Relaxed structures from a DFT study of an adlayer of CHC on Ir(211)

They can include metastable forms and reference structures, such as a clean host or a free molecule. Learned potentials proposed many of the starting structures, and made any amorphous part.

A slab (C16H8Ir72), relaxed in rev-vdW-DF2 with the first 36 atoms held:
96
Lattice="10.5678 0 0 -2.1136 10.3543 0 0 0 27.5" pbc="T T F"
Ir 9.511 0.863 6
Ir 7.397 2.589 6
Ir 5.284 4.314 6
Ir 3.17 6.04 6
Ir 1.057 7.766 6
Ir -1.057 9.492 6
Ir 3.523 0 6.788
Ir 1.409 1.726 6.788
Ir -0.705 3.451 6.788
Ir 7.75 5.177 6.788
Ir 5.636 6.903 6.788
Ir 3.523 8.629 6.788
Ir 5.988 0.863 7.575
Ir 3.875 2.589 7.575
Ir 1.761 4.314 7.575
Ir -0.352 6.04 7.575
Ir 8.102 7.766 7.575
Ir 5.988 9.492 7.575
Ir 0 0 8.363
Ir 8.454 1.726 8.363
Ir 6.341 3.451 8.363
Ir 4.227 5.177 8.363
Ir 2.114 6.903 8.363
Ir 0 8.629 8.363
Ir 2.466 0.863 9.151
Ir 0.352 2.589 9.151
Ir 8.806 4.314 9.151
Ir 6.693 6.04 9.151
Ir 4.579 7.766 9.151
Ir 2.466 9.492 9.151
Ir 7.045 0 9.938
Ir 4.932 1.726 9.938
Ir 2.818 3.451 9.938
Ir 0.705 5.177 9.938
Ir -1.409 6.903 9.938
Ir 7.045 8.629 9.938
Ir 9.515 0.853 10.668
Ir 7.395 2.586 10.672
Ir 5.284 4.315 10.664
Ir 3.17 6.059 10.663
Ir 1.06 7.762 10.656
Ir -1.048 9.488 10.674
Ir 3.53 0 11.488
Ir 1.423 1.733 11.496
Ir 9.862 3.45 11.507
Ir 7.747 5.179 11.535
Ir 5.64 6.897 11.482
Ir 3.528 8.623 11.538
Ir -0.34 6.063 12.247
Ir 5.989 0.846 12.256
Ir 3.864 2.587 12.254
Ir 1.757 4.316 12.287
Ir 8.11 7.751 12.296
Ir 5.997 9.476 12.256
Ir 2.082 6.905 13.047
Ir 8.447 1.678 13.096
Ir 6.317 3.428 13.084
Ir 4.236 5.166 13.101
Ir 0.018 8.617 13.052
Ir 8.452 10.343 13.106
Ir 0.367 2.56 13.908
Ir 2.493 9.457 13.912
Ir 2.431 0.87 14.027
Ir 4.473 7.782 14.011
Ir 8.748 4.23 14.057
Ir 6.732 5.999 14.135
C 9.746 1.105 14.622
C 7.533 2.756 14.582
C 5.456 4.508 14.599
C 3.251 6.288 14.561
C -0.823 9.67 14.573
Ir 7.145 0.038 14.72
Ir 2.833 3.514 14.698
Ir 0.744 5.155 14.676
Ir -1.284 6.93 14.663
Ir 4.964 1.798 14.856
Ir 7.207 8.689 14.871
C 3.695 0.372 15.491
C 2.597 5.452 15.522
C 5.654 7.422 15.484
C 9.043 0.268 15.586
C 6.891 1.931 15.575
C 4.736 3.71 15.577
C -1.391 8.806 15.563
C 9.472 4.971 15.671
C 2.141 9.545 15.86
C 6.732 6.918 16.093
C -0.436 5.943 16.336
H 7.102 2.09 16.644
H 2.721 5.621 16.602
H -1.15 8.917 16.628
H 9.121 0.497 16.661
H 4.818 3.948 16.65
H 2.453 9.037 16.772
H 7.07 6.587 17.07
H -0.186 6.213 17.359

A slab (C16H8Ir72), relaxed in rev-vdW-DF2 with the first 36 atoms held:
96
Lattice="10.5678 0 0 -2.1136 10.3543 0 0 0 27.5" pbc="T T F"
Ir 9.511 0.863 6
Ir 7.397 2.589 6
Ir 5.284 4.314 6
Ir 3.17 6.04 6
Ir 1.057 7.766 6
Ir -1.057 9.492 6
Ir 3.523 0 6.788
Ir 1.409 1.726 6.788
Ir -0.705 3.451 6.788
Ir 7.75 5.177 6.788
Ir 5.636 6.903 6.788
Ir 3.523 8.629 6.788
Ir 5.988 0.863 7.575
Ir 3.875 2.589 7.575
Ir 1.761 4.314 7.575
Ir -0.352 6.04 7.575
Ir 8.102 7.766 7.575
Ir 5.988 9.492 7.575
Ir 0 0 8.363
Ir 8.454 1.726 8.363
Ir 6.341 3.451 8.363
Ir 4.227 5.177 8.363
Ir 2.114 6.903 8.363
Ir 0 8.629 8.363
Ir 2.466 0.863 9.151
Ir 0.352 2.589 9.151
Ir 8.806 4.314 9.151
Ir 6.693 6.04 9.151
Ir 4.579 7.766 9.151
Ir 2.466 9.492 9.151
Ir 7.045 0 9.938
Ir 4.932 1.726 9.938
Ir 2.818 3.451 9.938
Ir 0.705 5.177 9.938
Ir -1.409 6.903 9.938
Ir 7.045 8.629 9.938
Ir 9.512 0.862 10.682
Ir 7.388 2.575 10.659
Ir 5.283 4.312 10.68
Ir 3.168 6.039 10.678
Ir 1.046 7.751 10.657
Ir -1.052 9.491 10.682
Ir 1.418 1.739 11.483
Ir 9.859 3.442 11.508
Ir 7.747 5.168 11.507
Ir 5.649 6.914 11.484
Ir 3.514 8.619 11.503
Ir 1.403 10.338 11.515
Ir -0.335 6.058 12.247
Ir 6.003 0.885 12.25
Ir 3.865 2.576 12.282
Ir 1.764 4.301 12.293
Ir 8.098 7.768 12.291
Ir 5.991 9.478 12.267
Ir 8.423 1.705 13.069
Ir 6.349 3.421 13.054
Ir 4.209 5.151 13.132
Ir 2.084 6.902 13.056
Ir 0.014 8.598 13.059
Ir 8.441 10.329 13.143
Ir 8.785 4.272 13.855
Ir 2.486 9.479 13.878
Ir 2.478 0.78 14.027
Ir 0.292 2.565 13.996
Ir 6.698 5.966 13.986
Ir 4.543 7.721 13.989
C 9.593 1.115 14.606
C 5.521 4.456 14.588
C 3.257 6.299 14.584
C -0.799 9.614 14.602
Ir 4.949 10.341 14.63
Ir 4.921 1.794 14.657
Ir 0.709 5.225 14.661
Ir -1.38 6.92 14.656
Ir 2.908 3.625 14.965
Ir 7.172 8.764 14.952
C 1.679 1.957 15.432
C 5.87 7.168 15.441
C 8.891 0.353 15.602
C 4.892 3.654 15.595
C 9.274 4.898 15.591
C 2.544 5.58 15.598
C -1.41 8.784 15.599
C 5.299 0.338 15.816
C 3.25 9.341 15.838
C -0.562 5.797 16.293
C 1.919 2.725 16.494
C 6.415 7.699 16.53
H 3.289 8.583 16.617
H 8.917 0.624 16.666
H 5.163 3.727 16.655
H 2.579 5.875 16.656
H -1.14 8.874 16.659
H -0.378 6.034 17.339
H 1.584 2.907 17.512
H 6.557 7.559 17.597

A slab (C18H9Ir72), relaxed in rev-vdW-DF2 with the first 36 atoms held:
99
Lattice="10.5678 0 0 -2.1136 10.3543 0 0 0 27.5" pbc="T T F"
Ir 9.511 0.863 6
Ir 7.397 2.589 6
Ir 5.284 4.314 6
Ir 3.17 6.04 6
Ir 1.057 7.766 6
Ir -1.057 9.492 6
Ir 3.523 0 6.788
Ir 1.409 1.726 6.788
Ir -0.705 3.451 6.788
Ir 7.75 5.177 6.788
Ir 5.636 6.903 6.788
Ir 3.523 8.629 6.788
Ir 5.988 0.863 7.575
Ir 3.875 2.589 7.575
Ir 1.761 4.314 7.575
Ir -0.352 6.04 7.575
Ir 8.102 7.766 7.575
Ir 5.988 9.492 7.575
Ir 0 0 8.363
Ir 8.454 1.726 8.363
Ir 6.341 3.451 8.363
Ir 4.227 5.177 8.363
Ir 2.114 6.903 8.363
Ir 0 8.629 8.363
Ir 2.466 0.863 9.151
Ir 0.352 2.589 9.151
Ir 8.806 4.314 9.151
Ir 6.693 6.04 9.151
Ir 4.579 7.766 9.151
Ir 2.466 9.492 9.151
Ir 7.045 0 9.938
Ir 4.932 1.726 9.938
Ir 2.818 3.451 9.938
Ir 0.705 5.177 9.938
Ir -1.409 6.903 9.938
Ir 7.045 8.629 9.938
Ir 9.507 0.846 10.676
Ir 7.391 2.581 10.662
Ir 5.281 4.323 10.673
Ir 3.17 6.044 10.681
Ir 1.055 7.762 10.652
Ir -1.05 9.488 10.674
Ir 3.515 0.022 11.492
Ir 1.413 1.743 11.487
Ir -0.7 3.46 11.501
Ir 7.751 5.17 11.521
Ir 5.646 6.909 11.505
Ir 3.538 8.611 11.502
Ir 5.999 0.852 12.222
Ir 3.858 2.592 12.282
Ir 1.75 4.322 12.288
Ir -0.336 6.061 12.253
Ir 8.101 7.752 12.306
Ir 5.987 9.474 12.283
Ir 0.015 8.615 13.043
Ir 8.456 1.708 13.058
Ir 6.285 3.405 13.082
Ir 4.189 5.175 13.144
Ir 2.1 6.915 13.056
Ir 8.437 10.314 13.115
Ir 2.428 9.5 13.779
Ir 2.465 0.825 13.985
Ir 0.311 2.566 13.993
Ir 8.729 4.268 14.012
Ir 6.623 6.025 13.988
Ir 4.452 7.815 14.287
C 9.679 1.073 14.582
C 7.538 2.773 14.573
C 5.45 4.48 14.598
C 3.228 6.286 14.629
C -0.776 9.646 14.583
Ir 0.722 5.206 14.654
Ir -1.326 6.933 14.658
Ir 7.196 0.077 14.783
Ir 5.002 1.708 14.818
Ir 2.912 3.554 14.943
Ir 7.244 8.73 14.984
C 1.598 1.994 15.459
C 5.908 7.171 15.538
C 9.066 0.302 15.643
C 6.927 1.979 15.603
C 4.845 3.658 15.63
C 9.397 5.014 15.647
C 2.541 5.494 15.601
C -1.343 8.804 15.591
C 2.991 10.148 15.576
C 3.906 9.151 15.963
C -0.448 5.913 16.337
C 2.143 2.53 16.544
C 6.638 7.601 16.572
H -1.044 8.893 16.643
H 9.194 0.569 16.701
H 7.108 2.157 16.671
H 5.068 3.823 16.694
H 2.568 5.755 16.668
H 4.114 8.766 16.967
H -0.208 6.178 17.363
H 7.006 7.29 17.546
H 2.248 2.438 17.62

A slab (C18H9Ir72), relaxed in rev-vdW-DF2 with the first 36 atoms held:
99
Lattice="10.5678 0 0 -2.1136 10.3543 0 0 0 27.5" pbc="T T F"
Ir 9.511 0.863 6
Ir 7.397 2.589 6
Ir 5.284 4.314 6
Ir 3.17 6.04 6
Ir 1.057 7.766 6
Ir -1.057 9.492 6
Ir 3.523 0 6.788
Ir 1.409 1.726 6.788
Ir -0.705 3.451 6.788
Ir 7.75 5.177 6.788
Ir 5.636 6.903 6.788
Ir 3.523 8.629 6.788
Ir 5.988 0.863 7.575
Ir 3.875 2.589 7.575
Ir 1.761 4.314 7.575
Ir -0.352 6.04 7.575
Ir 8.102 7.766 7.575
Ir 5.988 9.492 7.575
Ir 0 0 8.363
Ir 8.454 1.726 8.363
Ir 6.341 3.451 8.363
Ir 4.227 5.177 8.363
Ir 2.114 6.903 8.363
Ir 0 8.629 8.363
Ir 2.466 0.863 9.151
Ir 0.352 2.589 9.151
Ir 8.806 4.314 9.151
Ir 6.693 6.04 9.151
Ir 4.579 7.766 9.151
Ir 2.466 9.492 9.151
Ir 7.045 0 9.938
Ir 4.932 1.726 9.938
Ir 2.818 3.451 9.938
Ir 0.705 5.177 9.938
Ir -1.409 6.903 9.938
Ir 7.045 8.629 9.938
Ir 9.504 0.85 10.677
Ir 7.393 2.585 10.668
Ir 5.279 4.324 10.676
Ir 3.167 6.046 10.681
Ir 1.055 7.765 10.651
Ir -1.053 9.491 10.671
Ir 3.515 0.024 11.507
Ir 1.41 1.74 11.477
Ir -0.699 3.455 11.52
Ir 7.748 5.177 11.525
Ir 5.645 6.914 11.505
Ir 3.541 8.618 11.502
Ir 6 0.86 12.225
Ir -0.339 6.058 12.249
Ir 3.858 2.594 12.27
Ir 1.746 4.325 12.289
Ir 8.097 7.76 12.306
Ir 5.987 9.482 12.285
Ir 0.011 8.605 13.028
Ir 8.458 1.722 13.066
Ir 6.276 3.411 13.091
Ir 4.185 5.18 13.141
Ir 2.1 6.924 13.054
Ir 8.433 10.339 13.114
Ir 2.439 9.495 13.783
Ir 2.495 0.775 13.962
Ir 8.717 4.272 14.039
Ir 6.608 6.026 13.992
Ir 0.296 2.637 14.098
Ir 4.461 7.824 14.291
C 9.684 1.087 14.592
C 7.525 2.782 14.582
C 5.419 4.477 14.603
C 3.236 6.303 14.63
C -0.803 9.629 14.552
Ir 0.714 5.276 14.658
Ir -1.355 6.949 14.651
Ir 7.185 0.092 14.785
Ir 4.993 1.723 14.84
Ir 2.835 3.579 14.886
Ir 7.225 8.743 14.981
C 1.875 1.819 15.454
C 9.059 0.315 15.645
C 6.909 1.996 15.614
C 4.769 3.668 15.627
C 2.539 5.517 15.599
C 5.91 7.172 15.55
C -1.363 8.815 15.581
C 3 10.16 15.589
C 9.34 5.08 15.659
C 3.908 9.156 15.968
C 1.186 2.772 16.083
C -0.439 5.934 16.337
C 6.62 7.627 16.586
H -1.05 8.911 16.628
H 9.179 0.575 16.706
H 7.098 2.168 16.681
H 4.957 3.861 16.694
H 2.583 5.757 16.669
H 4.125 8.767 16.969
H 0.78 3.024 17.058
H -0.212 6.22 17.36
H 6.989 7.334 17.565

A slab (C18H9Ir72), relaxed in rev-vdW-DF2 with the first 36 atoms held:
99
Lattice="10.5678 0 0 -2.1136 10.3543 0 0 0 27.5" pbc="T T F"
Ir 9.511 0.863 6
Ir 7.397 2.589 6
Ir 5.284 4.314 6
Ir 3.17 6.04 6
Ir 1.057 7.766 6
Ir -1.057 9.492 6
Ir 3.523 0 6.788
Ir 1.409 1.726 6.788
Ir -0.705 3.451 6.788
Ir 7.75 5.177 6.788
Ir 5.636 6.903 6.788
Ir 3.523 8.629 6.788
Ir 5.988 0.863 7.575
Ir 3.875 2.589 7.575
Ir 1.761 4.314 7.575
Ir -0.352 6.04 7.575
Ir 8.102 7.766 7.575
Ir 5.988 9.492 7.575
Ir 0 0 8.363
Ir 8.454 1.726 8.363
Ir 6.341 3.451 8.363
Ir 4.227 5.177 8.363
Ir 2.114 6.903 8.363
Ir 0 8.629 8.363
Ir 2.466 0.863 9.151
Ir 0.352 2.589 9.151
Ir 8.806 4.314 9.151
Ir 6.693 6.04 9.151
Ir 4.579 7.766 9.151
Ir 2.466 9.492 9.151
Ir 7.045 0 9.938
Ir 4.932 1.726 9.938
Ir 2.818 3.451 9.938
Ir 0.705 5.177 9.938
Ir -1.409 6.903 9.938
Ir 7.045 8.629 9.938
Ir 9.505 0.845 10.677
Ir 7.391 2.581 10.665
Ir 5.282 4.322 10.68
Ir 3.173 6.046 10.684
Ir 1.057 7.761 10.654
Ir -1.05 9.487 10.673
Ir 3.522 0.021 11.491
Ir 1.42 1.739 11.483
Ir -0.7 3.454 11.491
Ir 7.752 5.16 11.525
Ir 5.644 6.911 11.505
Ir 3.54 8.615 11.5
Ir 6.003 0.858 12.226
Ir 3.871 2.595 12.288
Ir 1.756 4.315 12.263
Ir -0.345 6.056 12.261
Ir 8.099 7.743 12.285
Ir 5.986 9.473 12.284
Ir 0.011 8.603 13.043
Ir 8.453 1.72 13.067
Ir 6.317 3.421 13.097
Ir 2.091 6.895 13.062
Ir 8.433 10.303 13.113
Ir 4.189 5.182 13.155
Ir 2.427 9.487 13.774
Ir 2.476 0.798 13.974
Ir 0.341 2.527 13.957
Ir 6.626 6.028 14.011
Ir 8.78 4.278 14.062
Ir 4.429 7.795 14.3
C 9.678 1.066 14.573
C 7.549 2.79 14.598
C 5.454 4.483 14.605
Ir 0.707 5.118 14.603
Ir -1.398 6.958 14.632
C -0.782 9.634 14.583
C 3.187 6.269 14.656
Ir 7.19 0.07 14.782
Ir 4.998 1.711 14.806
Ir 2.913 3.539 14.93
Ir 7.218 8.739 14.99
C 1.614 1.965 15.454
C 9.058 0.313 15.642
C 6.923 1.974 15.604
C 4.839 3.657 15.629
C 2.495 5.463 15.618
C 5.893 7.17 15.562
C -1.371 8.813 15.595
C 2.98 10.155 15.568
C -1.057 5.591 15.895
C -0.75 4.281 15.967
C 3.888 9.154 15.963
C 2.151 2.489 16.544
C 6.589 7.635 16.599
H -1.067 8.872 16.647
H 9.185 0.585 16.7
H 7.084 2.134 16.679
H -0.685 3.52 16.74
H 5.055 3.816 16.695
H 2.508 5.7 16.69
H 4.084 8.77 16.969
H 2.341 2.347 17.602
H 6.957 7.362 17.584

A slab (C18H9Ir72), relaxed in rev-vdW-DF2 with the first 36 atoms held:
99
Lattice="10.5678 0 0 -2.1136 10.3543 0 0 0 27.5" pbc="T T F"
Ir 9.511 0.863 6
Ir 7.397 2.589 6
Ir 5.284 4.314 6
Ir 3.17 6.04 6
Ir 1.057 7.766 6
Ir -1.057 9.492 6
Ir 3.523 0 6.788
Ir 1.409 1.726 6.788
Ir -0.705 3.451 6.788
Ir 7.75 5.177 6.788
Ir 5.636 6.903 6.788
Ir 3.523 8.629 6.788
Ir 5.988 0.863 7.575
Ir 3.875 2.589 7.575
Ir 1.761 4.314 7.575
Ir -0.352 6.04 7.575
Ir 8.102 7.766 7.575
Ir 5.988 9.492 7.575
Ir 0 0 8.363
Ir 8.454 1.726 8.363
Ir 6.341 3.451 8.363
Ir 4.227 5.177 8.363
Ir 2.114 6.903 8.363
Ir 0 8.629 8.363
Ir 2.466 0.863 9.151
Ir 0.352 2.589 9.151
Ir 8.806 4.314 9.151
Ir 6.693 6.04 9.151
Ir 4.579 7.766 9.151
Ir 2.466 9.492 9.151
Ir 7.045 0 9.938
Ir 4.932 1.726 9.938
Ir 2.818 3.451 9.938
Ir 0.705 5.177 9.938
Ir -1.409 6.903 9.938
Ir 7.045 8.629 9.938
Ir 7.408 2.603 10.648
Ir 9.511 0.861 10.666
Ir 5.284 4.316 10.669
Ir 3.171 6.043 10.67
Ir 1.047 7.758 10.676
Ir -1.054 9.494 10.673
Ir 3.511 0.016 11.521
Ir 1.415 1.747 11.488
Ir -0.699 3.449 11.512
Ir 7.751 5.18 11.523
Ir 5.653 6.91 11.489
Ir 3.542 8.627 11.511
Ir 5.979 0.853 12.246
Ir 3.87 2.589 12.246
Ir 5.985 9.476 12.246
Ir 1.748 4.332 12.279
Ir -0.358 6.029 12.281
Ir 8.115 7.751 12.271
Ir 8.414 1.715 13.055
Ir 6.356 3.415 13.064
Ir 4.197 5.166 13.096
Ir 2.136 6.923 13.081
Ir -0.004 8.625 13.097
Ir 8.443 10.322 13.091
Ir 2.466 9.489 13.91
Ir 0.244 2.599 13.957
Ir 6.734 5.937 13.978
Ir 2.512 0.816 14.089
Ir 4.523 7.794 14.11
Ir 8.8 4.302 14.372
C 9.632 1.068 14.538
C 5.459 4.479 14.542
C 7.574 2.797 14.63
C 3.322 6.236 14.609
C 1.278 8.032 14.61
C -0.892 9.705 14.604
Ir 7.042 0.065 14.676
Ir 4.995 1.741 14.671
Ir 2.928 3.51 14.847
Ir 0.799 5.249 14.787
Ir -1.353 7.072 14.879
Ir 7.073 8.763 14.851
C 1.426 2.178 15.425
C 6.103 7.006 15.446
C 6.86 1.932 15.542
C 4.853 3.648 15.55
C 8.936 0.32 15.552
C 2.694 5.419 15.631
C 0.616 7.199 15.586
C -1.576 8.968 15.646
C 9.116 5.523 16.004
C 2.511 1.742 16.075
C 5.435 7.974 16.083
C -0.562 4.489 16.181
H 9.016 0.577 16.619
H 6.97 2.083 16.63
H 5.091 3.77 16.616
H 2.851 5.628 16.7
H 0.79 7.333 16.663
H -1.415 9.188 16.711
H -0.477 3.717 16.946
H 2.821 1.405 17.058
H 5.05 8.213 17.069

A slab (C20H10Ir72), relaxed in rev-vdW-DF2 with the first 36 atoms held:
102
Lattice="10.5678 0 0 -2.1136 10.3543 0 0 0 27.5" pbc="T T F"
Ir 9.511 0.863 6
Ir 7.397 2.589 6
Ir 5.284 4.314 6
Ir 3.17 6.04 6
Ir 1.057 7.766 6
Ir -1.057 9.492 6
Ir 3.523 0 6.788
Ir 1.409 1.726 6.788
Ir -0.705 3.451 6.788
Ir 7.75 5.177 6.788
Ir 5.636 6.903 6.788
Ir 3.523 8.629 6.788
Ir 5.988 0.863 7.575
Ir 3.875 2.589 7.575
Ir 1.761 4.314 7.575
Ir -0.352 6.04 7.575
Ir 8.102 7.766 7.575
Ir 5.988 9.492 7.575
Ir 0 0 8.363
Ir 8.454 1.726 8.363
Ir 6.341 3.451 8.363
Ir 4.227 5.177 8.363
Ir 2.114 6.903 8.363
Ir 0 8.629 8.363
Ir 2.466 0.863 9.151
Ir 0.352 2.589 9.151
Ir 8.806 4.314 9.151
Ir 6.693 6.04 9.151
Ir 4.579 7.766 9.151
Ir 2.466 9.492 9.151
Ir 7.045 0 9.938
Ir 4.932 1.726 9.938
Ir 2.818 3.451 9.938
Ir 0.705 5.177 9.938
Ir -1.409 6.903 9.938
Ir 7.045 8.629 9.938
Ir 9.514 0.861 10.666
Ir 7.395 2.588 10.658
Ir 5.286 4.32 10.671
Ir 3.174 6.038 10.666
Ir 1.054 7.765 10.658
Ir -1.055 9.498 10.671
Ir 3.53 -0.001 11.522
Ir 1.427 1.743 11.497
Ir -0.698 3.458 11.504
Ir 7.757 5.177 11.522
Ir 5.654 6.92 11.497
Ir 3.529 8.635 11.504
Ir 5.99 0.857 12.25
Ir -0.351 6.034 12.25
Ir 3.879 2.573 12.269
Ir 1.744 4.315 12.271
Ir 8.106 7.75 12.269
Ir 5.971 9.493 12.271
Ir 8.456 1.724 13.057
Ir 6.329 3.428 13.078
Ir 4.184 5.128 13.096
Ir 2.115 6.901 13.057
Ir -0.012 8.605 13.078
Ir 8.411 10.305 13.096
Ir 2.448 0.821 13.971
Ir 0.331 2.547 13.969
Ir 6.675 5.998 13.972
Ir 4.558 7.724 13.969
Ir 8.796 4.291 14.107
Ir 2.455 9.468 14.107
C 9.647 1.074 14.569
C 7.557 2.784 14.577
C 5.463 4.511 14.578
C 3.306 6.251 14.569
C 1.216 7.962 14.577
C -0.878 9.688 14.578
Ir 7.102 0.039 14.759
Ir 4.953 1.842 14.825
Ir 0.761 5.216 14.76
Ir -1.387 7.019 14.825
Ir 2.905 3.576 14.93
Ir 7.132 8.753 14.93
C 1.61 1.995 15.465
C 5.837 7.173 15.465
C 8.986 0.315 15.613
C 6.909 1.968 15.569
C 4.833 3.747 15.633
C 2.646 5.492 15.612
C 0.568 7.145 15.569
C -1.508 8.924 15.633
C 4.833 0.239 15.882
C 9.06 5.416 15.882
C -0.659 4.358 16.045
C 3.568 9.535 16.045
H 7.075 2.116 16.645
C 2.136 2.517 16.558
H 0.735 7.293 16.645
C 6.363 7.694 16.558
H 9.109 0.567 16.676
H 5.054 3.927 16.694
H 2.769 5.745 16.676
H -1.286 9.104 16.694
H -0.609 3.545 16.768
H 3.618 8.721 16.767
H 2.325 2.383 17.617
H 6.551 7.561 17.617

A slab (C20H10Ir72), relaxed in rev-vdW-DF2 with the first 36 atoms held:
102
Lattice="10.5678 0 0 -2.1136 10.3543 0 0 0 27.5" pbc="T T F"
Ir 9.511 0.863 6
Ir 7.397 2.589 6
Ir 5.284 4.314 6
Ir 3.17 6.04 6
Ir 1.057 7.766 6
Ir -1.057 9.492 6
Ir 3.523 0 6.788
Ir 1.409 1.726 6.788
Ir -0.705 3.451 6.788
Ir 7.75 5.177 6.788
Ir 5.636 6.903 6.788
Ir 3.523 8.629 6.788
Ir 5.988 0.863 7.575
Ir 3.875 2.589 7.575
Ir 1.761 4.314 7.575
Ir -0.352 6.04 7.575
Ir 8.102 7.766 7.575
Ir 5.988 9.492 7.575
Ir 0 0 8.363
Ir 8.454 1.726 8.363
Ir 6.341 3.451 8.363
Ir 4.227 5.177 8.363
Ir 2.114 6.903 8.363
Ir 0 8.629 8.363
Ir 2.466 0.863 9.151
Ir 0.352 2.589 9.151
Ir 8.806 4.314 9.151
Ir 6.693 6.04 9.151
Ir 4.579 7.766 9.151
Ir 2.466 9.492 9.151
Ir 7.045 0 9.938
Ir 4.932 1.726 9.938
Ir 2.818 3.451 9.938
Ir 0.705 5.177 9.938
Ir -1.409 6.903 9.938
Ir 7.045 8.629 9.938
Ir 9.515 0.862 10.669
Ir 7.397 2.585 10.658
Ir 5.285 4.32 10.668
Ir 3.175 6.042 10.668
Ir 1.054 7.765 10.658
Ir -1.058 9.495 10.669
Ir 3.525 0.003 11.507
Ir 1.426 1.747 11.494
Ir -0.702 3.454 11.506
Ir 7.761 5.18 11.517
Ir 5.651 6.92 11.501
Ir 3.524 8.64 11.517
Ir 5.983 0.862 12.25
Ir -0.352 6.034 12.25
Ir 3.887 2.575 12.271
Ir 1.746 4.324 12.271
Ir 8.1 7.745 12.268
Ir 5.969 9.485 12.268
Ir 8.435 1.701 13.075
Ir 6.348 3.453 13.061
Ir 4.184 5.125 13.099
Ir 2.114 6.911 13.061
Ir -0.02 8.605 13.075
Ir 8.413 10.304 13.093
Ir 2.438 0.835 13.954
Ir 0.33 2.556 13.953
Ir 6.665 5.997 13.985
Ir 4.543 7.73 13.986
Ir 8.789 4.293 14.111
Ir 2.448 9.47 14.112
C 9.67 1.086 14.573
C 7.552 2.785 14.579
C 5.456 4.486 14.575
C 3.304 6.243 14.575
C 1.219 7.956 14.58
C -0.87 9.692 14.573
Ir 7.155 0.045 14.829
Ir 4.953 1.788 14.753
Ir 0.762 5.211 14.752
Ir -1.386 7.019 14.829
Ir 2.905 3.559 14.928
Ir 7.15 8.756 14.93
C 1.62 1.983 15.469
C 5.851 7.165 15.466
C 9.042 0.325 15.631
C 6.884 1.984 15.57
C 4.833 3.69 15.614
C 2.648 5.474 15.614
C 0.567 7.141 15.57
C -1.49 8.924 15.631
C 9.059 5.416 15.883
C 3.494 9.96 15.883
C 4.4 0.227 16.041
C -0.659 4.357 16.041
H 6.988 2.18 16.647
C 2.076 2.55 16.568
H 0.738 7.282 16.647
C 6.33 7.744 16.55
H 9.177 0.573 16.693
H 5.061 3.856 16.676
H 2.766 5.73 16.676
H -1.273 9.107 16.693
H 3.593 0.11 16.763
H -0.613 3.542 16.763
H 6.351 7.751 17.634
H 2.085 2.587 17.65

A slab (C20H10Ir72), relaxed in rev-vdW-DF2 with the first 36 atoms held:
102
Lattice="10.5678 0 0 -2.1136 10.3543 0 0 0 27.5" pbc="T T F"
Ir 9.511 0.863 6
Ir 7.397 2.589 6
Ir 5.284 4.314 6
Ir 3.17 6.04 6
Ir 1.057 7.766 6
Ir -1.057 9.492 6
Ir 3.523 0 6.788
Ir 1.409 1.726 6.788
Ir -0.705 3.451 6.788
Ir 7.75 5.177 6.788
Ir 5.636 6.903 6.788
Ir 3.523 8.629 6.788
Ir 5.988 0.863 7.575
Ir 3.875 2.589 7.575
Ir 1.761 4.314 7.575
Ir -0.352 6.04 7.575
Ir 8.102 7.766 7.575
Ir 5.988 9.492 7.575
Ir 0 0 8.363
Ir 8.454 1.726 8.363
Ir 6.341 3.451 8.363
Ir 4.227 5.177 8.363
Ir 2.114 6.903 8.363
Ir 0 8.629 8.363
Ir 2.466 0.863 9.151
Ir 0.352 2.589 9.151
Ir 8.806 4.314 9.151
Ir 6.693 6.04 9.151
Ir 4.579 7.766 9.151
Ir 2.466 9.492 9.151
Ir 7.045 0 9.938
Ir 4.932 1.726 9.938
Ir 2.818 3.451 9.938
Ir 0.705 5.177 9.938
Ir -1.409 6.903 9.938
Ir 7.045 8.629 9.938
Ir 9.514 0.862 10.665
Ir 7.395 2.589 10.657
Ir 5.285 4.32 10.67
Ir 3.177 6.038 10.67
Ir 1.06 7.761 10.661
Ir -1.054 9.497 10.665
Ir 1.428 1.744 11.495
Ir -0.697 3.463 11.503
Ir 7.752 5.177 11.517
Ir 5.649 6.921 11.493
Ir 3.528 8.631 11.514
Ir 1.414 10.348 11.522
Ir 5.989 0.858 12.25
Ir 3.881 2.572 12.271
Ir 1.745 4.312 12.274
Ir -0.368 6.036 12.259
Ir 8.104 7.756 12.253
Ir 5.973 9.495 12.273
Ir 8.461 1.725 13.055
Ir 6.335 3.43 13.076
Ir 4.198 5.127 13.098
Ir 2.096 6.868 13.084
Ir 0 8.604 13.074
Ir 8.418 10.302 13.087
Ir 0.335 2.548 13.941
Ir 2.462 0.828 13.983
Ir 6.71 5.99 13.991
Ir 4.572 7.719 13.97
Ir 8.823 4.284 14.116
Ir 2.474 9.471 14.112
C 9.659 1.075 14.565
C 7.564 2.789 14.573
C 5.482 4.512 14.585
C 3.33 6.256 14.579
C 1.239 7.975 14.581
C -0.869 9.7 14.566
Ir -1.359 6.974 14.687
Ir 7.118 0.038 14.759
Ir 4.964 1.845 14.829
Ir 2.912 3.586 14.936
Ir 0.78 5.262 14.885
Ir 7.153 8.736 14.917
C 1.603 2.012 15.437
C 5.844 7.169 15.455
C 9.01 0.303 15.605
C 6.923 1.971 15.567
C 4.846 3.747 15.637
C 2.694 5.511 15.638
C 0.534 7.181 15.559
C -1.484 8.87 15.576
C 4.848 0.245 15.887
C 9.597 4.411 15.89
C 3.583 9.54 16.047
C 2.091 2.557 16.543
C 6.457 7.637 16.533
H 7.099 2.12 16.641
H 0.594 7.414 16.634
H -1.226 8.985 16.639
H 9.141 0.554 16.667
H 5.066 3.925 16.698
H 2.862 5.751 16.698
C -0.086 4.556 16.8
H 3.628 8.726 16.77
H 2.246 2.417 17.607
H 6.68 7.453 17.578
H 0.218 4.664 17.829
